Relaxed surfaces of Pd3Nb13 (R-3m)

Miller indices refer to the conventional cell with roughly a = 9.2 Å, c = 11.3 Å. A slab's termination, or an adsorbate's site, needn't be the most stable one. Unless it was free, the lattice is the bulk crystal's, which may come from another functional.

A (11-20) slab (39 Nb and 9 Pd atoms), relaxed in r2SCAN with the first 16 atoms held:
48
Lattice="6.5185 0 0 -0.1498 9.1642 0 0 0 26.3746" pbc="T T F"
Nb 1.636 0.004 12.026
Nb -0.037 2.291 12.031
Nb 3.222 2.291 12.031
Nb 1.561 4.586 12.037
Nb 4.807 4.578 12.037
Nb -0.112 6.873 12.031
Nb 3.147 6.873 12.031
Nb 4.732 9.16 12.026
Pd 0 0 14.349
Nb 3.259 0 14.349
Pd 1.599 2.3 14.349
Nb 4.85 2.301 14.349
Nb -0.075 4.582 14.349
Nb 3.184 4.582 14.349
Nb 1.518 6.864 14.349
Pd 4.77 6.864 14.349
Nb 3.154 2.353 7.379
Nb 1.576 4.563 7.432
Nb 4.793 4.601 7.432
Nb 3.215 6.811 7.379
Nb 1.625 0.018 7.477
Nb -0.012 2.345 7.476
Nb 6.38 6.82 7.476
Nb 4.743 9.146 7.477
Nb 0 0 9.727
Nb 3.259 0 9.681
Nb 1.582 2.298 9.709
Pd 4.822 2.292 9.695
Nb 3.184 4.582 9.722
Pd 1.546 6.872 9.695
Nb 4.787 6.866 9.709
Pd -0.075 4.582 9.756
Nb 1.637 0.022 16.671
Nb -0.024 2.268 16.669
Nb 3.218 2.281 16.681
Nb 1.588 4.564 16.656
Nb 4.78 4.6 16.656
Nb 3.151 6.883 16.681
Nb 6.393 6.896 16.669
Nb 4.732 9.142 16.671
Pd -0.075 4.582 18.798
Nb 0 0 18.914
Nb 1.559 2.247 18.899
Pd 4.808 2.254 18.855
Nb 3.184 4.582 18.868
Pd 1.561 6.91 18.855
Nb 4.81 6.917 18.899
Nb 3.259 0 18.966

A (01-12) slab (39 Nb and 9 Pd atoms), relaxed in r2SCAN with the first 16 atoms held:
48
Lattice="6.5185 0 0 0 9.2713 0 0 0 26.2491" pbc="T T F"
Pd 0 0 11.976
Nb 3.259 0 11.976
Nb 1.636 2.323 11.972
Nb 4.882 2.323 11.981
Nb 0 4.636 11.976
Nb 3.259 4.636 11.976
Nb 1.636 6.948 11.972
Nb 4.882 6.948 11.981
Nb 1.668 0 14.277
Pd 4.92 0 14.277
Nb 0.037 2.318 14.267
Nb 3.297 2.318 14.267
Pd 1.674 4.636 14.258
Nb 4.925 4.636 14.258
Nb 0.037 6.953 14.267
Nb 3.297 6.953 14.267
Nb 3.137 0 7.34
Nb 6.376 0 7.397
Nb 4.755 2.244 7.442
Nb 4.755 7.027 7.442
Nb 1.528 2.245 7.456
Nb 3.168 4.636 7.539
Pd 6.497 4.636 7.524
Nb 1.528 7.026 7.456
Pd 1.588 0 9.637
Nb 4.83 0 9.67
Nb 3.205 2.293 9.678
Nb 6.441 2.28 9.677
Nb 1.546 4.636 9.655
Pd 4.784 4.636 9.724
Nb 3.205 6.979 9.678
Nb 6.441 6.991 9.677
Nb 0.071 0 16.591
Nb 3.348 0 16.559
Nb 4.953 2.311 16.579
Nb 1.71 2.357 16.555
Pd 0.082 4.636 16.555
Nb 3.357 4.636 16.586
Nb 1.71 6.914 16.555
Nb 4.953 6.96 16.579
Pd 1.67 0 18.714
Nb 4.967 0 18.724
Nb 0.085 2.419 18.743
Pd 4.908 4.636 18.749
Nb 0.085 6.852 18.743
Nb 3.307 2.302 18.8
Nb 1.787 4.636 18.801
Nb 3.307 6.969 18.8

A (10-11) slab (26 Nb and 6 Pd atoms), relaxed in r2SCAN with the first 16 atoms held:
32
Lattice="6.5185 0 0 0.0749 6.518 0 0 0 26.185" pbc="T T F"
Nb 3.222 0.038 10.649
Nb 6.481 0.038 10.649
Nb 3.259 3.297 10.649
Nb 6.518 3.297 10.649
Nb 1.636 1.649 12.271
Nb 4.882 1.655 12.277
Pd 1.674 4.901 12.271
Nb 4.925 4.901 12.271
Pd 0 0 13.908
Nb 3.259 0 13.908
Nb 0.037 3.259 13.908
Nb 3.297 3.259 13.908
Nb 1.668 1.617 15.544
Pd 4.92 1.617 15.544
Nb 1.711 4.863 15.538
Nb 4.957 4.869 15.544
Nb 3.254 0.04 7.53
Nb 6.516 3.265 7.53
Nb 3.052 3.507 7.511
Pd 6.493 0.026 7.556
Pd 4.801 1.738 8.931
Nb 1.601 1.699 8.991
Nb 1.638 4.937 9.034
Nb 4.876 4.937 8.991
Nb 0.113 6.479 17.127
Nb 3.332 3.223 17.208
Nb 0.097 3.257 17.17
Nb 3.336 6.458 17.17
Nb 4.968 1.568 18.538
Nb 1.679 1.561 18.669
Pd 1.709 4.865 18.7
Nb 5.013 4.857 18.669

A (0001) slab (39 Nb and 9 Pd atoms), relaxed in r2SCAN with the first 16 atoms held:
48
Lattice="9.2713 0 0 -4.6357 8.0292 0 0 0 25.0214" pbc="T T F"
Nb 2.318 1.338 11.11
Nb 6.953 1.338 11.11
Pd 0 5.353 11.11
Nb 4.636 5.353 11.11
Nb 0 2.67 12.047
Pd 4.636 2.676 12.028
Nb -2.323 6.694 12.047
Nb 2.323 6.694 12.047
Nb 0 0 12.97
Nb 4.636 0 12.97
Nb -2.318 4.015 12.97
Nb 2.318 4.015 12.97
Nb 2.312 1.335 13.893
Nb 6.959 1.335 13.893
Pd 0 5.353 13.911
Nb 4.636 5.359 13.893
Pd 0 0 7.532
Nb 4.636 0.082 7.635
Nb 2.388 3.974 7.635
Nb 6.883 3.974 7.635
Nb 2.289 1.322 8.355
Nb 6.982 1.322 8.355
Pd 0 5.353 8.389
Nb 4.636 5.386 8.355
Nb 4.636 2.676 9.146
Nb 0 2.654 9.209
Nb -2.337 6.702 9.209
Nb 2.337 6.702 9.209
Nb -2.308 4.021 10.182
Nb 2.308 4.021 10.182
Nb 0 8.017 10.182
Pd 0 0 10.26
Nb 0 2.667 14.808
Pd 4.636 2.676 14.787
Nb -2.326 6.696 14.808
Nb 2.326 6.696 14.808
Nb -2.3 4.025 15.819
Nb 2.3 4.025 15.819
Nb 0 8.009 15.819
Pd 0 0 15.885
Nb 2.397 1.384 16.609
Nb 6.875 1.384 16.609
Nb 4.636 5.262 16.609
Nb 0 5.353 16.662
Nb 0 2.572 17.335
Nb -2.408 6.743 17.335
Nb 2.408 6.743 17.335
Pd 4.636 2.676 17.531

A (21-31) slab (52 Nb and 12 Pd atoms), relaxed in r2SCAN with the first 24 atoms held:
64
Lattice="6.5185 0 0 -0.2247 14.5069 0 0 0 27.222" pbc="T T F"
Nb 3.147 5.772 11.783
Nb 6.406 5.772 11.783
Nb 3.035 13.026 11.783
Nb 6.294 13.026 11.783
Nb 1.593 0.68 12.512
Pd 4.845 0.681 12.512
Nb 1.487 7.945 12.521
Nb 4.732 7.937 12.518
Nb 3.184 2.861 13.247
Pd 6.444 2.861 13.247
Nb 3.072 10.114 13.247
Nb 6.331 10.114 13.247
Pd 1.524 5.04 13.982
Nb 4.776 5.041 13.982
Nb 1.412 12.291 13.975
Nb 4.657 12.283 13.972
Nb 3.109 7.202 14.711
Nb 6.369 7.202 14.711
Nb 2.997 14.456 14.711
Nb 6.256 14.456 14.711
Nb 1.561 2.122 15.45
Nb 4.807 2.114 15.447
Nb 1.443 9.364 15.44
Pd 4.695 9.364 15.44
Nb 3.344 0.049 7.63
Pd 6.458 0.009 7.653
Nb 4.831 2.175 8.207
Pd 1.632 2.192 8.26
Nb 6.422 4.297 8.945
Nb 3.159 4.369 8.888
Nb 3.277 11.8 8.864
Nb 6.264 11.49 9.071
Nb 1.468 13.703 9.594
Pd 4.74 6.446 9.7
Nb 1.487 6.47 9.658
Nb 4.69 13.774 9.661
Nb 3.217 1.44 10.331
Nb 6.493 1.456 10.313
Nb 3.104 8.632 10.322
Pd 6.375 8.667 10.388
Pd 1.5 10.822 10.992
Nb 4.69 10.844 11.029
Nb 1.557 3.649 11.068
Nb 4.796 3.586 11.051
Nb 3.031 11.517 16.142
Pd 6.299 11.547 16.117
Nb 3.156 4.295 16.22
Nb 6.424 4.31 16.173
Nb 1.475 6.504 16.912
Nb 4.75 6.526 16.931
Pd 1.38 13.705 16.9
Nb 4.612 13.682 16.882
Nb 3.158 1.354 17.65
Nb 6.399 1.363 17.611
Nb 6.347 8.678 17.609
Nb 3.029 8.661 17.678
Nb 1.494 3.501 18.222
Pd 4.791 3.531 18.224
Nb 1.422 10.748 18.298
Nb 4.644 10.78 18.303
Nb 6.218 12.886 19.002
Nb 3.022 12.862 19.091
Nb 1.484 0.494 19.543
Nb 4.763 0.387 19.645

A (10-10) slab (52 Nb and 12 Pd atoms), relaxed in r2SCAN with the first 32 atoms held:
64
Lattice="9.2713 0 0 0 11.1598 0 0 0 24.1568" pbc="T T F"
Nb 2.323 0.937 10.073
Nb 6.948 0.937 10.073
Nb 2.318 3.72 10.07
Nb 6.953 3.72 10.07
Nb 2.312 6.503 10.066
Nb 6.959 6.503 10.066
Nb 2.318 9.3 10.07
Nb 6.953 9.3 10.07
Nb 0 1.86 11.408
Nb 4.636 1.86 11.408
Pd 4.636 4.638 11.408
Nb 0 4.657 11.401
Nb 0 7.44 11.408
Pd 4.636 7.44 11.408
Nb 0 10.222 11.414
Pd 4.636 10.241 11.408
Nb 2.318 0 12.746
Nb 6.953 0 12.746
Nb 2.323 2.783 12.743
Nb 6.948 2.783 12.743
Nb 2.318 5.58 12.746
Nb 6.953 5.58 12.746
Nb 2.312 8.377 12.749
Nb 6.959 8.377 12.749
Pd 0 0.918 14.084
Nb 4.636 0.937 14.078
Pd 0 3.72 14.084
Nb 4.636 3.72 14.084
Pd 0 6.521 14.084
Nb 4.636 6.503 14.09
Nb 0 9.3 14.084
Nb 4.636 9.3 14.084
Nb 2.364 7.345 7.518
Nb 6.907 7.345 7.518
Nb 2.22 1.677 7.601
Nb 7.051 1.677 7.601
Nb 2.353 4.617 7.593
Nb 6.918 4.617 7.593
Nb 2.175 10.088 7.595
Nb 7.097 10.088 7.595
Nb 4.636 0.033 8.594
Pd 0 2.826 8.743
Nb 4.636 2.755 8.684
Nb 0 5.569 8.73
Nb 4.636 5.704 8.739
Pd 0 8.312 8.695
Nb 4.636 8.473 8.696
Pd 0 0.014 8.833
Nb 2.324 4.618 15.435
Nb 6.947 4.618 15.435
Nb 2.331 1.768 15.505
Nb 6.94 1.768 15.505
Nb 2.374 7.344 15.487
Nb 6.897 7.344 15.487
Nb 2.323 10.142 15.485
Nb 6.948 10.142 15.485
Nb 0 2.644 16.525
Pd 4.636 0.034 16.584
Pd 4.636 2.844 16.57
Nb 0 5.687 16.604
Nb 0 8.228 16.568
Pd 4.636 8.384 16.586
Nb 0 11.137 16.645
Nb 4.636 5.542 16.652

A (10-14) slab (52 Nb and 12 Pd atoms), relaxed in r2SCAN with the first 32 atoms held:
64
Lattice="9.2713 0 0 0 11.3335 0 0 0 24.0227" pbc="T T F"
Nb 2.318 0.043 10.033
Nb 6.953 0.043 10.033
Nb 2.323 2.876 10.041
Nb 6.948 2.876 10.041
Nb 2.318 5.71 10.033
Nb 6.953 5.71 10.033
Nb 2.312 8.544 10.025
Nb 6.959 8.544 10.025
Nb 4.636 4.743 11.346
Pd 0 10.414 11.34
Nb 0 1.918 11.351
Nb 4.636 1.918 11.351
Pd 0 4.755 11.362
Nb 0 7.584 11.351
Pd 4.636 7.584 11.351
Nb 4.636 10.426 11.356
Nb 2.323 0.959 12.661
Nb 6.948 0.959 12.661
Nb 2.318 3.792 12.669
Nb 6.953 3.792 12.669
Nb 2.312 6.625 12.677
Nb 6.959 6.625 12.677
Nb 2.318 9.459 12.669
Nb 6.953 9.459 12.669
Pd 0 0 13.986
Nb 4.636 0 13.986
Nb 0 2.842 13.991
Pd 4.636 2.83 13.976
Nb 0 5.667 13.986
Nb 4.636 5.667 13.986
Nb 0 8.492 13.982
Pd 4.636 8.504 13.997
Nb 2.35 7.737 7.538
Nb 6.921 7.737 7.538
Nb 2.361 2.129 7.596
Nb 6.91 2.129 7.596
Nb 2.282 4.922 7.587
Nb 6.99 4.922 7.587
Nb 2.321 10.519 7.583
Nb 6.95 10.519 7.583
Pd 0 3.739 8.649
Nb 0 0.97 8.677
Pd 4.636 1.009 8.709
Nb 4.636 3.844 8.691
Pd 4.636 6.627 8.663
Nb 0 6.654 8.689
Nb 0 9.452 8.667
Nb 4.636 9.504 8.758
Nb 2.295 1.915 15.324
Nb 6.976 1.915 15.324
Nb 2.289 4.761 15.335
Nb 6.982 4.761 15.335
Nb 2.36 10.421 15.322
Nb 6.912 10.421 15.322
Nb 2.253 7.631 15.377
Nb 7.018 7.631 15.377
Nb 4.636 0.994 16.403
Pd 4.636 3.925 16.436
Nb 0 9.558 16.438
Pd 0 1.024 16.463
Nb 0 3.852 16.506
Pd 0 6.63 16.47
Nb 4.636 6.798 16.512
Nb 4.636 9.214 16.545
